Relaxed structures from a DFT study of these cases:
- MoCl5 adsorbed on a full inhibitor layer of butylphosphonic acid (bound by BuPO3H2 + OH* → PC4H10O3* + H2O; 5.4 per nm²) on amorphous Al2O3 with 7.2 OH per nm²
- the reaction [C4H9O3P]H* + MoCl5 → [C4H9O3P]MoCl4* + HCl at a full inhibitor layer of butylphosphonic acid (bound by BuPO3H2 + OH* → PC4H10O3* + H2O; 5.4 per nm²) on amorphous Al2O3 with 7.2 OH per nm²
- the reaction O-H* + MoCl5 → O-MoCl4* + HCl at a full inhibitor layer of butylphosphonic acid (bound by BuPO3H2 + OH* → PC4H10O3* + H2O; 5.4 per nm²) on amorphous Al2O3 with 7.2 OH per nm²
- the reaction MoCl5 → MoCl4* + Cl* at a full inhibitor layer of butylphosphonic acid (bound by BuPO3H2 + OH* → PC4H10O3* + H2O; 5.4 per nm²) on amorphous Al2O3 with 7.2 OH per nm²
- MoCl5 adsorbed on a full inhibitor layer of butylphosphonic acid (bound by BuPO3H2 + OH* → PC4H10O3* + H2O; 5.4 per nm²), less one molecule per cell, on amorphous Al2O3 with 7.2 OH per nm²
- the reaction [C4H9O3P]H* + MoCl5 → [C4H9O3P]MoCl4* + HCl at a full inhibitor layer of butylphosphonic acid (bound by BuPO3H2 + OH* → PC4H10O3* + H2O; 5.4 per nm²), less one molecule per cell, on amorphous Al2O3 with 7.2 OH per nm²
- the reaction MoCl5 → MoCl4* + Cl* at a full inhibitor layer of butylphosphonic acid (bound by BuPO3H2 + OH* → PC4H10O3* + H2O; 5.4 per nm²), less one molecule per cell, on amorphous Al2O3 with 7.2 OH per nm²
- the reaction O-H* + MoCl5 → O-MoCl4* + HCl at a full inhibitor layer of butylphosphonic acid (bound by BuPO3H2 + OH* → PC4H10O3* + H2O; 5.4 per nm²), less one molecule per cell, on amorphous Al2O3 with 7.2 OH per nm²

They can include metastable forms and reference structures, such as a clean host or a free molecule. Learned potentials proposed many of the starting structures, and made any amorphous part.

A slab (Al36C20Cl5H59MoO71P5, net moment 1 μB), relaxed in r2SCAN+rVV10 with the first 52 atoms held:
197
Lattice="10.3634 0 0 -0.0736 10.699 0 0 0 32.5" pbc="T T F"
H 0.559 4.656 6
H 9.607 0.713 6.199
H 5.632 10.403 6.731
O 0.467 5.129 6.829
O 9.748 10.666 6.761
H 9.216 6.821 7.071
O 5.081 10.394 7.52
H 5.85 3.325 7.611
H 1.074 0.032 7.696
O 8.667 6.339 7.703
O 9.895 2.857 7.856
O 7.309 9.059 7.923
O 7.394 1.112 8.008
O 5.21 2.731 8.013
O 2.407 3.369 8.13
Al 9.449 4.684 8.081
Al 1.776 5.05 8.104
O 2.843 6.349 8.106
Al 8.641 10.293 8.097
O 1.708 0.529 8.281
Al 1.059 2.227 8.485
Al 5.694 1.061 8.626
O 7.882 4.029 8.639
O 9.609 8.793 8.656
Al 8.473 2.212 8.85
Al 5.698 9.097 8.78
Al 8.071 7.672 8.858
O 3.776 9.044 9.201
Al 3.864 3.176 9.336
O 0.419 4.942 9.326
O 9.387 0.712 9.424
Al 3.141 7.388 9.432
O 4.031 1.361 9.509
O 6.329 7.542 9.528
Al 2.936 10.63 9.5
O 5.972 10.427 9.972
Al 6.879 4.149 10.114
O 0.801 2.328 10.245
O 5.134 4.168 10.174
Al 10.305 8.272 10.16
O 1.593 7.613 10.329
O 9.011 7.104 10.36
O 7.605 2.534 10.503
O 2.728 4.054 10.619
Al 0.226 0.58 10.739
O 4.096 6.629 10.674
Al 0.954 4.024 10.781
O 1.936 10.629 10.955
O 7.274 5.504 11.122
Al 5.875 6.843 11.183
O 9.971 9.604 11.252
Al 4.009 4.947 11.604
Al 8.9 5.919 11.692
Al 5.822 10.231 11.696
O 10.05 4.505 11.926
Al 8.18 1.958 12.09
Al 2.009 7.267 12.085
O 6.227 8.492 12.182
O 9.845 1.376 12.255
O 4.357 0.186 12.36
O 7.117 0.548 12.513
O 2.496 5.613 12.569
O 5.275 5.892 12.646
O 0.308 7.464 12.637
O 4.543 3.453 12.653
Al 2.494 10.369 12.659
Al 10.064 9.153 12.902
Al 4.075 1.82 13.143
O 2.762 8.566 13.062
O 7.685 3.241 13.261
O 2.384 1.473 13.363
O 8.668 5.937 13.454
O 0.848 10.29 13.454
Al 0.577 1.325 13.817
Al 5.995 3.528 13.758
Al 9.614 4.385 13.806
Al 6.999 8.518 13.813
O 8.726 8.595 13.856
Al 6.82 0.762 14.279
O 5.462 1.871 14.288
Al 2.259 5.297 14.306
Al 5.061 6.128 14.344
Al 9.883 7.003 14.326
O 10.167 2.81 14.457
O 0.57 5.487 14.483
O 6.225 9.838 14.71
O 3.416 6.597 14.779
O 6.263 7.299 14.862
O 8.321 1.045 15.019
Al 2.654 8.241 14.97
O 5.65 4.656 15.058
O 0.85 8.138 15.068
O 2.859 3.887 15.162
O 3.551 9.868 15.252
O 0.884 0.657 15.708
H 6.707 6.931 15.676
H 2.956 10.521 15.656
Al 8.798 2.583 15.78
O 8.959 4.439 15.788
O 9.157 6.936 15.997
H 0.558 8.297 15.975
H 8.591 10.554 15.968
H 2.058 1.404 16.099
Al 5.168 9.891 16.139
O 2.981 1.714 16.41
O 7.122 2.915 16.491
P 3.12 3.258 16.548
H 6.643 2.068 16.698
P 8.639 5.683 16.672
O 9.174 10.128 16.692
O 7.119 5.816 16.817
O 2.68 7.988 16.819
O 5.8 0.636 16.868
Al 6.04 4.333 16.895
P 10.329 0.526 16.951
O 4.497 3.477 17.104
O 9.713 1.91 17.194
H 0.935 3.725 17.3
O 5.053 8.596 17.293
O 4.355 6.212 17.62
C 1.933 3.851 17.724
P 3.886 7.655 17.721
H 5.589 0.739 17.81
H 2.136 4.925 17.816
H 0.077 5.479 18.157
H 0.879 9.533 18.212
C 9.359 5.523 18.285
H 1.859 0.329 18.377
C 0.774 10.613 18.368
O 6.37 4.333 18.733
H 9.031 4.568 18.71
H 9.239 7.644 18.718
H 4.207 5.531 18.894
H 1.645 2.151 19.004
C 2.081 3.143 19.077
C 8.989 6.693 19.203
H 3.136 2.995 19.303
H 2.839 9.029 19.279
Cl 7.548 1.584 19.416
H 7.906 6.707 19.353
C 3.267 8.029 19.37
H 2.413 7.346 19.48
C 0.106 0.217 19.677
Cl 4.473 0.417 19.693
H 10.24 1.283 19.731
H 9.425 10.409 19.671
O 4.218 5.035 19.809
P 5.614 4.404 20.037
H 1.628 4.957 20.121
H 0.334 3.77 20.159
C 1.42 3.89 20.227
H 0.433 6.697 20.351
C 9.723 6.591 20.537
H 5.034 8.581 20.481
C 4.136 7.976 20.627
O 5.337 3.027 20.692
H 1.902 0.275 20.831
H 4.448 6.954 20.815
H 1.015 9.427 20.858
C 0.84 10.505 20.893
H 9.596 5.586 20.952
H 6.575 6.342 20.99
H 9.307 8.627 21.11
Mo 6.087 1.317 21.209
H 7.509 4.883 21.336
C 6.496 5.297 21.3
C 9.281 7.63 21.546
C 1.914 3.425 21.589
Cl 6.869 9.945 21.627
H 1.847 2.343 21.691
H 2.961 3.695 21.732
H 3.131 9.548 21.68
C 3.35 8.492 21.833
H 8.26 7.452 21.882
H 2.381 7.974 21.863
C 0.252 0.182 22.209
H 0.087 1.258 22.273
H 9.567 10.403 22.324
H 1.331 3.874 22.397
H 9.923 7.633 22.429
Cl 7.639 2.312 22.622
H 4.811 5.588 22.621
C 5.822 5.172 22.67
Cl 4.529 1.194 22.925
H 5.705 4.117 22.924
H 0.802 10.586 23.056
C 4.038 8.329 23.179
H 5.024 8.797 23.18
H 4.157 7.281 23.45
H 6.678 6.932 23.577
H 7.652 5.479 23.737
C 6.623 5.855 23.77
H 3.451 8.808 23.965
C 6.029 5.598 25.147
H 5.008 5.979 25.215
H 5.998 4.527 25.358
H 6.615 6.08 25.93

A slab (Al36C20Cl5H59MoO71P5, net moment 1 μB), relaxed in r2SCAN+rVV10 with the first 52 atoms held:
197
Lattice="10.3634 0 0 -0.0736 10.699 0 0 0 32.5" pbc="T T F"
H 0.559 4.656 6
H 9.607 0.713 6.199
H 5.632 10.403 6.731
O 0.467 5.129 6.829
O 9.748 10.666 6.761
H 9.216 6.821 7.071
O 5.081 10.394 7.52
H 5.85 3.325 7.611
H 1.074 0.032 7.696
O 8.667 6.339 7.703
O 9.895 2.857 7.856
O 7.309 9.059 7.923
O 7.394 1.112 8.008
O 5.21 2.731 8.013
O 2.407 3.369 8.13
Al 9.449 4.684 8.081
Al 1.776 5.05 8.104
O 2.843 6.349 8.106
Al 8.641 10.293 8.097
O 1.708 0.529 8.281
Al 1.059 2.227 8.485
Al 5.694 1.061 8.626
O 7.882 4.029 8.639
O 9.609 8.793 8.656
Al 8.473 2.212 8.85
Al 5.698 9.097 8.78
Al 8.071 7.672 8.858
O 3.776 9.044 9.201
Al 3.864 3.176 9.336
O 0.419 4.942 9.326
O 9.387 0.712 9.424
Al 3.141 7.388 9.432
O 4.031 1.361 9.509
O 6.329 7.542 9.528
Al 2.936 10.63 9.5
O 5.972 10.427 9.972
Al 6.879 4.149 10.114
O 0.801 2.328 10.245
O 5.134 4.168 10.174
Al 10.305 8.272 10.16
O 1.593 7.613 10.329
O 9.011 7.104 10.36
O 7.605 2.534 10.503
O 2.728 4.054 10.619
Al 0.226 0.58 10.739
O 4.096 6.629 10.674
Al 0.954 4.024 10.781
O 1.936 10.629 10.955
O 7.274 5.504 11.122
Al 5.875 6.843 11.183
O 9.971 9.604 11.252
Al 4.009 4.947 11.604
Al 8.9 5.911 11.694
Al 5.813 10.245 11.69
O 10.052 4.498 11.933
Al 8.189 1.97 12.09
Al 2.023 7.269 12.09
O 6.229 8.509 12.163
O 9.842 1.362 12.276
O 4.354 0.201 12.366
O 7.115 0.56 12.506
O 2.501 5.609 12.573
O 5.274 5.889 12.631
O 4.526 3.46 12.663
O 0.33 7.478 12.663
Al 2.492 10.372 12.663
Al 10.074 9.166 12.899
Al 4.047 1.834 13.147
O 2.784 8.561 13.068
O 7.625 3.215 13.266
O 2.369 1.479 13.364
O 8.697 5.938 13.46
O 0.867 10.278 13.46
Al 5.959 3.54 13.786
Al 9.642 4.393 13.831
Al 7.017 8.568 13.776
Al 0.589 1.311 13.901
O 8.74 8.624 13.861
Al 6.798 0.818 14.246
O 5.407 1.88 14.328
Al 2.281 5.273 14.308
Al 5.072 6.157 14.318
Al 9.906 7.011 14.335
O 10.112 2.802 14.477
O 0.596 5.486 14.5
O 6.192 9.884 14.66
O 3.421 6.596 14.774
O 6.335 7.285 14.754
Al 2.651 8.231 14.986
O 8.19 1.1 15.146
O 5.61 4.687 15.065
O 0.873 8.129 15.129
O 2.85 3.838 15.166
O 3.431 9.903 15.258
H 6.739 6.992 15.613
H 2.796 10.572 15.596
O 0.785 0.632 15.689
Al 8.746 2.625 15.845
O 8.956 4.472 15.805
O 9.182 6.96 16.003
H 0.545 8.321 16.016
Al 5.085 9.892 16.017
H 8.511 10.55 16.096
O 3.078 1.687 16.488
O 7.072 3.065 16.584
P 3.104 3.244 16.568
P 8.636 5.721 16.679
H 3.999 1.339 16.785
H 6.588 2.261 16.833
O 7.123 5.896 16.811
O 9.111 10.157 16.802
O 5.325 0.636 16.949
Al 5.92 4.534 16.946
O 2.828 7.94 16.887
O 5.268 8.433 16.922
P 10.31 0.556 16.957
O 9.681 1.938 17.233
O 4.457 3.536 17.171
H 0.87 3.684 17.218
O 4.527 6.082 17.419
P 4.152 7.557 17.565
C 1.849 3.84 17.675
H 2.03 4.923 17.727
H 5.622 0.606 17.875
H 0.034 5.581 18.232
H 0.857 9.557 18.229
C 9.31 5.577 18.312
H 1.826 0.353 18.423
C 0.745 10.636 18.39
H 9.003 4.61 18.723
H 9.037 7.691 18.712
O 6.344 4.42 18.813
H 4.136 5.435 18.886
H 1.598 2.166 18.983
C 1.964 3.185 19.052
C 8.83 6.731 19.2
H 3.014 3.108 19.329
H 7.743 6.67 19.298
C 4.16 8.012 19.29
H 4.393 9.079 19.311
Cl 7.158 1.171 19.414
H 9.318 10.472 19.579
C 0.021 0.222 19.674
H 5.036 7.511 19.714
H 10.202 1.298 19.755
O 4.149 5.089 19.824
H 2.121 8.415 19.804
Cl 3.972 0.557 19.937
H 2.563 6.729 20.005
H 0.143 3.717 20.071
P 5.546 4.438 20.088
H 1.363 4.977 20.083
C 2.921 7.752 20.139
C 1.218 3.897 20.172
H 0.199 6.898 20.452
C 9.491 6.714 20.574
O 5.236 3.043 20.676
H 0.664 9.331 20.921
H 1.713 0.08 21
H 9.412 5.714 21.016
H 8.824 8.721 21.006
C 0.608 10.422 20.951
H 6.373 6.382 21.084
Mo 5.741 1.289 21.312
C 6.304 5.343 21.416
C 1.695 3.437 21.541
H 7.324 4.972 21.547
C 8.89 7.753 21.502
H 1.677 2.349 21.621
C 3.227 7.985 21.618
H 2.726 3.75 21.715
H 4.205 7.545 21.838
H 7.881 7.482 21.807
H 3.337 9.059 21.8
Cl 6.253 9.861 21.87
C 10.295 0.162 22.2
H 9.18 10.536 22.183
H 10.287 1.249 22.29
H 1.074 3.842 22.343
H 2.082 6.319 22.403
H 1.216 7.856 22.425
H 9.474 7.882 22.414
Cl 7.463 2.249 22.542
H 4.459 5.484 22.544
C 2.194 7.395 22.564
C 5.512 5.24 22.724
Cl 4.289 1.464 23.102
H 5.535 4.208 23.08
H 0.325 10.456 23.101
H 6.03 7.201 23.449
H 2.483 7.552 23.605
C 6.072 6.163 23.799
H 7.132 5.932 23.952
H 4.258 6.27 24.978
C 5.315 6.029 25.111
H 5.375 5.007 25.492
H 5.717 6.698 25.873

A slab (Al36C20Cl5H59MoO71P5, net moment 1 μB), relaxed in r2SCAN+rVV10 with the first 52 atoms held:
197
Lattice="10.3634 0 0 -0.0736 10.699 0 0 0 32.5" pbc="T T F"
H 0.559 4.656 6
H 9.607 0.713 6.199
H 5.632 10.403 6.731
O 0.467 5.129 6.829
O 9.748 10.666 6.761
H 9.216 6.821 7.071
O 5.081 10.394 7.52
H 5.85 3.325 7.611
H 1.074 0.032 7.696
O 8.667 6.339 7.703
O 9.895 2.857 7.856
O 7.309 9.059 7.923
O 7.394 1.112 8.008
O 5.21 2.731 8.013
O 2.407 3.369 8.13
Al 9.449 4.684 8.081
Al 1.776 5.05 8.104
O 2.843 6.349 8.106
Al 8.641 10.293 8.097
O 1.708 0.529 8.281
Al 1.059 2.227 8.485
Al 5.694 1.061 8.626
O 7.882 4.029 8.639
O 9.609 8.793 8.656
Al 8.473 2.212 8.85
Al 5.698 9.097 8.78
Al 8.071 7.672 8.858
O 3.776 9.044 9.201
Al 3.864 3.176 9.336
O 0.419 4.942 9.326
O 9.387 0.712 9.424
Al 3.141 7.388 9.432
O 4.031 1.361 9.509
O 6.329 7.542 9.528
Al 2.936 10.63 9.5
O 5.972 10.427 9.972
Al 6.879 4.149 10.114
O 0.801 2.328 10.245
O 5.134 4.168 10.174
Al 10.305 8.272 10.16
O 1.593 7.613 10.329
O 9.011 7.104 10.36
O 7.605 2.534 10.503
O 2.728 4.054 10.619
Al 0.226 0.58 10.739
O 4.096 6.629 10.674
Al 0.954 4.024 10.781
O 1.936 10.629 10.955
O 7.274 5.504 11.122
Al 5.875 6.843 11.183
O 9.971 9.604 11.252
Al 4.009 4.947 11.604
Al 8.9 5.911 11.688
Al 5.82 10.241 11.703
O 10.042 4.493 11.925
Al 8.168 1.957 12.099
Al 2.018 7.271 12.081
O 6.227 8.5 12.184
O 9.836 1.372 12.264
O 4.35 0.194 12.37
O 2.469 5.599 12.529
O 7.109 0.549 12.552
O 5.278 5.888 12.63
O 0.322 7.475 12.646
O 4.543 3.451 12.65
Al 2.483 10.378 12.661
Al 10.069 9.161 12.903
O 2.761 8.581 13.058
Al 4.063 1.828 13.153
O 7.683 3.246 13.264
O 2.371 1.472 13.38
O 8.677 5.94 13.45
O 0.842 10.297 13.48
Al 0.55 1.331 13.839
Al 5.994 3.522 13.764
Al 9.599 4.377 13.812
Al 7.011 8.523 13.808
O 8.736 8.604 13.853
Al 6.794 0.759 14.33
O 5.445 1.875 14.302
Al 2.259 5.267 14.262
Al 5.073 6.121 14.326
Al 9.9 7.002 14.315
O 10.127 2.804 14.486
O 0.576 5.473 14.477
O 3.414 6.575 14.677
O 6.245 9.817 14.748
O 6.285 7.283 14.836
O 5.663 4.661 15.039
Al 2.67 8.206 14.958
O 8.251 1.081 15.135
O 2.879 3.845 15.1
O 0.873 8.132 15.088
O 3.574 9.795 15.331
H 3.048 10.549 15.646
H 6.716 6.936 15.664
O 0.791 0.684 15.76
O 8.974 4.47 15.818
Al 8.738 2.63 15.853
O 9.155 6.966 15.971
H 0.577 8.264 15.998
H 1.981 1.372 16.089
H 8.543 10.579 16.129
Al 5.202 9.788 16.188
O 2.922 1.671 16.373
P 3.133 3.211 16.485
O 7.09 3.039 16.593
P 8.65 5.725 16.677
H 6.593 2.212 16.761
O 2.784 7.765 16.772
O 9.146 10.178 16.849
O 5.757 0.571 16.895
Al 5.879 4.517 16.931
O 7.144 5.86 16.861
P 10.295 0.595 17.047
O 4.521 3.333 17.035
O 4.578 5.96 17.197
O 9.657 1.97 17.29
O 5.145 8.407 17.253
H 0.965 3.564 17.371
H 2.019 4.978 17.516
P 4.046 7.34 17.547
C 1.971 3.891 17.647
H 5.331 0.824 17.722
H 0.135 5.683 18.11
H 1.905 0.547 18.337
C 9.42 5.664 18.276
H 1.037 9.688 18.267
C 0.93 0.061 18.43
H 9.123 7.788 18.585
O 6.23 4.372 18.8
H 9.177 4.711 18.754
C 2.344 3.502 19.078
C 8.989 6.855 19.143
H 2.475 2.416 19.158
H 2.598 6.7 19.202
C 3.442 7.403 19.228
H 3.316 3.935 19.309
H 7.914 6.786 19.339
H 3 8.398 19.337
Cl 7.316 9.921 19.428
Cl 4.33 0.003 19.659
C 0.338 0.307 19.827
H 0.353 3.526 19.887
H 9.646 10.537 19.899
H 0.172 1.379 19.966
O 6.346 2.142 20.021
H 1.207 5.046 20.018
P 6.256 3.701 20.128
C 1.332 3.965 20.112
H 0.43 7.262 20.243
H 4.718 6.074 20.313
C 4.327 7.082 20.418
H 5.179 7.765 20.449
C 9.775 6.917 20.454
H 1.358 9.403 20.745
H 2.247 0.245 20.782
H 7.86 5.272 20.755
H 8.476 3.628 20.913
O 4.924 3.979 20.898
H 9.885 5.907 20.859
C 1.197 10.476 20.913
Mo 6.243 0.456 20.958
C 7.619 4.277 21.128
H 9.048 8.832 21.181
C 1.744 3.63 21.536
H 2.54 6.697 21.548
C 9.136 7.799 21.514
H 2.012 2.576 21.633
H 4.716 3.254 21.556
C 3.507 7.192 21.707
H 2.61 4.219 21.838
H 8.127 7.451 21.755
H 3.277 8.249 21.885
Cl 8.157 1.118 22.094
H 0.94 3.84 22.244
C 0.836 0 22.353
H 9.722 7.793 22.436
Cl 5.933 9.416 22.394
H 0.666 1.059 22.556
Cl 4.778 1.6 22.559
C 7.339 4.331 22.634
H 10.208 10.169 22.601
H 6.643 5.152 22.831
H 4.267 5.506 22.838
C 4.166 6.587 22.939
H 6.843 3.417 22.968
H 1.548 10.357 23.031
H 9.147 5.411 23.091
H 5.164 6.997 23.103
H 9.27 3.667 23.274
C 8.611 4.525 23.447
H 3.578 6.787 23.836
C 8.319 4.658 24.934
H 7.679 5.522 25.131
H 7.804 3.771 25.308
H 9.235 4.783 25.513

A slab (Al36C20H59O71P5), relaxed in r2SCAN+rVV10 with the first 52 atoms held:
191
Lattice="10.3634 0 0 -0.0736 10.699 0 0 0 32.5" pbc="T T F"
H 0.559 4.656 6
H 9.607 0.713 6.199
H 5.632 10.403 6.731
O 0.467 5.129 6.829
O 9.748 10.666 6.761
H 9.216 6.821 7.071
O 5.081 10.394 7.52
H 5.85 3.325 7.611
H 1.074 0.032 7.696
O 8.667 6.339 7.703
O 9.895 2.857 7.856
O 7.309 9.059 7.923
O 7.394 1.112 8.008
O 5.21 2.731 8.013
O 2.407 3.369 8.13
Al 9.449 4.684 8.081
Al 1.776 5.05 8.104
O 2.843 6.349 8.106
Al 8.641 10.293 8.097
O 1.708 0.529 8.281
Al 1.059 2.227 8.485
Al 5.694 1.061 8.626
O 7.882 4.029 8.639
O 9.609 8.793 8.656
Al 8.473 2.212 8.85
Al 5.698 9.097 8.78
Al 8.071 7.672 8.858
O 3.776 9.044 9.201
Al 3.864 3.176 9.336
O 0.419 4.942 9.326
O 9.387 0.712 9.424
Al 3.141 7.388 9.432
O 4.031 1.361 9.509
O 6.329 7.542 9.528
Al 2.936 10.63 9.5
O 5.972 10.427 9.972
Al 6.879 4.149 10.114
O 0.801 2.328 10.245
O 5.134 4.168 10.174
Al 10.305 8.272 10.16
O 1.593 7.613 10.329
O 9.011 7.104 10.36
O 7.605 2.534 10.503
O 2.728 4.054 10.619
Al 0.226 0.58 10.739
O 4.096 6.629 10.674
Al 0.954 4.024 10.781
O 1.936 10.629 10.955
O 7.274 5.504 11.122
Al 5.875 6.843 11.183
O 9.971 9.604 11.252
Al 4.009 4.947 11.604
Al 8.897 5.912 11.691
Al 5.822 10.236 11.701
O 10.047 4.5 11.927
Al 8.165 1.955 12.097
Al 2.025 7.286 12.091
O 6.235 8.499 12.187
O 9.833 1.368 12.257
O 4.351 0.188 12.363
O 7.112 0.543 12.545
O 2.478 5.612 12.534
O 5.273 5.893 12.628
O 4.545 3.446 12.653
O 0.333 7.488 12.664
Al 2.485 10.374 12.659
Al 10.061 9.163 12.901
Al 4.065 1.821 13.146
O 2.775 8.586 13.081
O 7.674 3.232 13.267
O 2.374 1.463 13.377
O 8.686 5.949 13.454
O 0.844 10.29 13.467
Al 0.544 1.324 13.821
Al 5.99 3.509 13.776
Al 9.619 4.393 13.815
Al 7.015 8.525 13.815
O 8.744 8.604 13.874
Al 6.806 0.755 14.322
O 5.441 1.856 14.305
Al 2.263 5.289 14.263
Al 5.079 6.122 14.326
Al 9.906 7.014 14.333
O 10.137 2.809 14.464
O 0.582 5.49 14.483
O 3.423 6.584 14.705
O 6.302 7.274 14.83
O 6.248 9.821 14.752
O 5.659 4.661 15.034
Al 2.693 8.219 14.997
O 8.282 1.057 15.103
O 2.834 3.843 15.08
O 0.898 8.127 15.134
O 3.596 9.803 15.381
H 3.091 10.591 15.643
O 0.749 0.67 15.705
H 6.729 6.924 15.659
Al 8.745 2.619 15.808
O 8.982 4.458 15.794
H 1.947 1.388 16.043
O 9.178 6.947 16.005
H 0.612 8.198 16.053
Al 5.237 9.818 16.22
H 8.507 10.559 16.158
O 2.875 1.675 16.354
O 7.093 3.007 16.521
P 3.116 3.214 16.459
H 6.598 2.18 16.71
P 8.653 5.693 16.678
O 2.83 7.776 16.841
Al 5.886 4.481 16.936
O 7.149 5.832 16.853
O 9.115 10.182 16.881
O 5.814 0.548 16.974
P 10.282 0.591 17.001
O 4.513 3.313 16.958
O 4.597 5.947 17.21
O 5.22 8.394 17.23
O 9.666 1.972 17.269
H 0.985 3.558 17.457
H 2.015 4.996 17.503
P 4.12 7.341 17.562
C 1.998 3.912 17.664
H 5.664 0.888 17.883
H 1.117 9.677 18.094
H 1.942 0.555 18.213
H 0.095 5.744 18.179
C 0.987 0.034 18.318
C 9.387 5.568 18.294
H 9.253 4.551 18.672
H 8.707 7.576 18.746
O 6.193 4.245 18.754
C 2.458 3.574 19.086
H 2.636 2.495 19.177
C 8.758 6.598 19.24
H 3.429 4.045 19.253
C 3.705 7.464 19.297
O 5.677 1.757 19.369
H 7.725 6.3 19.439
H 2.84 6.801 19.428
H 3.335 8.484 19.444
C 0.456 0.184 19.743
H 8.489 2.689 19.825
P 6.153 3.11 19.766
H 9.733 10.475 19.821
H 0.385 1.249 19.991
H 0.505 3.563 20.006
H 1.328 5.103 20.078
H 5.18 6.132 20.134
C 1.487 4.025 20.166
H 5.604 7.839 20.245
H 0.173 7.11 20.338
C 4.774 7.128 20.329
C 9.526 6.74 20.549
H 1.308 9.104 20.491
C 7.769 3.07 20.559
H 2.337 10.518 20.562
C 1.309 10.173 20.727
H 8.035 4.111 20.772
O 5.206 3.674 20.958
H 9.657 5.754 21.009
H 8.654 8.653 21.082
H 4.648 2.957 21.278
C 8.819 7.667 21.524
H 7.714 1.183 21.608
C 1.988 3.708 21.568
H 2.167 2.634 21.685
C 4.179 7.178 21.734
C 7.801 2.249 21.847
H 2.924 4.231 21.77
H 3.326 6.49 21.771
H 7.842 7.261 21.79
H 3.768 8.179 21.915
H 9.936 2.22 22.069
C 0.927 10.372 22.186
H 1.267 4.005 22.331
H 9.391 7.799 22.444
H 10.24 10.126 22.351
H 1.15 0.707 22.5
H 6.93 2.503 22.46
H 5.619 5.842 22.636
C 9.062 2.503 22.662
H 9.154 3.581 22.841
C 5.17 6.819 22.83
H 1.526 9.736 22.84
H 5.972 7.557 22.89
H 8.946 0.689 23.846
H 4.686 6.781 23.808
C 9.067 1.764 23.992
H 10 1.922 24.537
H 8.247 2.104 24.628
